Relaxed point defects in TiSc2Al6 (I41/amd)

Each is one defect in a periodic cell, named by the atoms that it adds and removes. Nearby atoms may have rearranged, and its site needn't be the most stable one. Unless it was free, the lattice is the bulk crystal's, which may come from another functional.

One interstitial H atom (Al24HSc8Ti4, net moment 0.4 μB), relaxed in r2SCAN with the lattice free:
37
Lattice="-5.2676 5.2852 -0.0044 10.5352 -0.0001 0.0085 7.8925 -7.9274 -11.1961" pbc="T T T"
Al 6.578 -5.286 -10.282
Al 9.193 -5.288 -10.275
Al 11.839 -5.289 -10.268
Al 14.455 -5.288 -10.27
Sc 5.24 -2.651 -9.37
Sc 10.509 -2.639 -9.366
Al 7.886 -3.977 -8.398
Al 13.14 -3.922 -8.447
Al 7.874 -1.367 -8.448
Al 2.618 -1.314 -8.403
Sc 5.245 -0.002 -7.433
Sc 10.528 -0.003 -7.429
H 8.617 0.002 -7.196
Al 9.203 -2.685 -6.519
Al 11.856 -2.653 -6.518
Al 3.935 -2.605 -6.524
Al 6.588 -2.639 -6.523
Ti 2.622 -0.004 -5.593
Ti 7.904 -0.002 -5.554
Al 5.26 -1.311 -4.671
Al 10.533 -1.32 -4.67
Al -0.004 1.314 -4.681
Al 5.261 1.306 -4.669
Sc 7.893 -2.648 -3.762
Sc 13.158 -2.644 -3.752
Al 1.306 -0.001 -2.802
Al 3.938 -0.003 -2.797
Al 6.569 -0.005 -2.779
Al 9.207 -0.004 -2.797
Sc -0.007 2.641 -1.833
Sc 5.255 2.638 -1.82
Al 2.62 1.31 -0.925
Al 7.896 1.306 -0.913
Al -2.645 3.973 -0.924
Al 2.626 3.969 -0.923
Ti 5.252 -0.014 -0.02
Ti 10.517 0.007 -0.014
